Relaxed structures: P21/m ZrS3(001) on F-43m CdTe(110)

3 cells of ZrS3(001) on 2 of CdTe(110), with [1-10] along [001]; the film is strained by +3.6% and +3.6% in the plane and −2.2% along its normal. The learned potential PET-MAD placed the film on the substrate, for up to three pairs of terminations. DFT then relaxed up to 6 Å on each side of the interface, with the rest of the substrate held and the rest of the film rigid, and the same atoms of each slab alone.

The interface (20 Cd, 54 S, 20 Te and 18 Zr atoms), relaxed in r2SCAN+rVV10:
112
Lattice="0 6.5269 0 -9.2304 0 0 0 0 61.44" pbc="T T F"
Te -4.618 5.041 6.937
Te -0.002 5.041 6.937
Cd -6.927 3.733 7.743
Cd -2.311 3.733 7.743
Cd -4.616 6.459 9.357
Cd -0.001 6.459 9.357
Te -6.926 1.579 9.485
Te -2.31 1.579 9.485
Cd -6.923 3.264 11.747
Cd -2.308 3.264 11.747
Te -4.615 4.895 11.747
Te 0 4.895 11.747
Cd -4.615 0 14.055
Cd 0 0 14.055
Te -6.923 1.632 14.055
Te -2.308 1.632 14.055
Cd -6.923 3.264 16.363
Cd -2.308 3.264 16.363
Te -4.615 4.895 16.363
Te 0 4.895 16.363
Cd -4.615 0 18.67
Cd 0 0 18.67
Te -6.923 1.632 18.67
Te -2.308 1.632 18.67
Cd -6.923 3.264 20.978
Cd -2.308 3.264 20.978
Te -4.615 4.895 20.978
Te 0 4.895 20.978
Cd -4.615 0 23.285
Cd 0 0 23.285
Te -6.923 1.632 23.285
Te -2.308 1.632 23.285
Cd -6.925 3.217 25.649
Te -4.61 4.852 25.559
Te -0.011 4.854 25.559
Cd -2.308 3.191 25.669
Cd -4.62 0.449 27.338
Cd -0.031 0.453 27.336
Te -6.939 1.775 28.04
Te -2.329 1.794 28.097
S -8.277 0.374 31.231
S -0.205 2.086 31.242
S -5.164 2.557 31.242
S -6.364 4.24 31.212
S -2.104 4.755 31.202
S -3.322 6.428 31.238
Zr -1.17 0.149 32.762
Zr -7.307 2.314 32.762
Zr -4.236 4.49 32.76
S -5.778 0.143 33.616
S -2.7 2.322 33.616
S -8.855 4.495 33.615
S -8.852 1.229 34.587
S -5.778 3.409 34.589
S -2.699 5.58 34.588
Zr -4.239 1.233 35.443
Zr -1.162 3.409 35.443
Zr -7.315 5.584 35.443
S -6.372 0.973 36.986
S -2.095 1.467 36.959
S -3.295 3.149 36.986
S -8.248 3.643 36.959
S -0.218 5.324 36.986
S -5.172 5.819 36.959
S -3.999 0.892 39.987
S -8.958 1.383 39.958
S -0.922 3.068 39.987
S -5.881 3.559 39.958
S -7.075 5.243 39.987
S -2.805 5.735 39.958
Zr -1.854 1.127 41.505
Zr -8.008 3.303 41.505
Zr -4.931 5.478 41.505
S -6.473 1.129 42.365
S -3.397 3.305 42.365
S -0.32 5.481 42.365
S -3.394 0.04 43.332
S -0.318 2.216 43.332
S -6.471 4.391 43.332
Zr -8.013 0.043 44.196
Zr -4.936 2.219 44.196
Zr -1.859 4.395 44.196
S -5.869 0.278 45.712
S -7.069 1.959 45.739
S -2.792 2.454 45.712
S -3.992 4.135 45.739
S -8.946 4.629 45.712
S -0.915 6.311 45.739
S -3.502 0.194 48.712
S -4.696 1.878 48.74
S -0.425 2.369 48.712
S -1.619 4.054 48.74
S -6.579 4.545 48.712
S -7.773 6.229 48.74
Zr -2.551 2.113 50.258
Zr -8.705 4.289 50.258
Zr -5.628 6.465 50.258
S -7.168 2.115 51.132
S -4.091 4.291 51.132
S -1.014 6.466 51.132
S -4.09 1.024 52.077
S -1.013 3.199 52.077
S -7.166 5.375 52.077
Zr -8.707 1.026 52.958
Zr -5.63 3.202 52.958
Zr -2.553 5.377 52.958
S -1.608 0.778 54.498
S -6.571 1.265 54.484
S -7.761 2.953 54.498
S -3.494 3.441 54.484
S -4.684 5.129 54.498
S -0.417 5.616 54.484

The strained slab of P21/m ZrS3(001) alone (54 S and 18 Zr atoms), relaxed in r2SCAN+rVV10:
72
Lattice="0 6.5269 0 -9.2304 0 0 0 0 38.4" pbc="T T F"
S -8.259 0.394 7.569
S -0.223 2.083 7.575
S -5.183 2.57 7.569
S -6.377 4.258 7.575
S -2.106 4.745 7.569
S -3.3 6.434 7.575
Zr -1.163 0.148 9.107
Zr -7.316 2.324 9.107
Zr -4.239 4.5 9.107
S -5.779 0.15 9.965
S -2.702 2.326 9.965
S -8.856 4.502 9.965
S -8.854 1.236 10.934
S -5.778 3.411 10.934
S -2.701 5.587 10.934
Zr -4.24 1.238 11.792
Zr -1.163 3.414 11.792
Zr -7.316 5.59 11.792
S -6.373 0.979 13.336
S -2.096 1.473 13.309
S -3.296 3.154 13.336
S -8.249 3.649 13.309
S -0.219 5.33 13.336
S -5.173 5.824 13.309
S -4 0.897 16.337
S -8.959 1.389 16.308
S -0.923 3.073 16.337
S -5.883 3.564 16.308
S -7.077 5.249 16.337
S -2.806 5.74 16.308
Zr -1.855 1.133 17.854
Zr -8.009 3.308 17.854
Zr -4.932 5.484 17.854
S -6.474 1.135 18.715
S -3.398 3.311 18.715
S -0.321 5.486 18.715
S -3.395 0.046 19.682
S -0.319 2.221 19.682
S -6.472 4.397 19.682
Zr -8.014 0.049 20.546
Zr -4.937 2.225 20.546
Zr -1.86 4.4 20.546
S -5.87 0.283 22.062
S -7.07 1.965 22.089
S -2.793 2.459 22.062
S -3.993 4.14 22.089
S -8.947 4.635 22.062
S -0.916 6.316 22.089
S -3.503 0.2 25.061
S -4.697 1.884 25.09
S -0.426 2.375 25.061
S -1.62 4.059 25.09
S -6.58 4.551 25.061
S -7.774 6.235 25.09
Zr -2.552 2.119 26.607
Zr -8.706 4.295 26.607
Zr -5.629 6.47 26.607
S -7.169 2.12 27.482
S -4.092 4.296 27.482
S -1.015 6.472 27.482
S -4.091 1.029 28.426
S -1.014 3.205 28.426
S -7.167 5.381 28.426
Zr -8.708 1.032 29.307
Zr -5.631 3.207 29.307
Zr -2.554 5.383 29.307
S -1.609 0.783 30.847
S -6.572 1.27 30.834
S -7.762 2.959 30.847
S -3.495 3.446 30.834
S -4.686 5.135 30.847
S -0.418 5.622 30.834
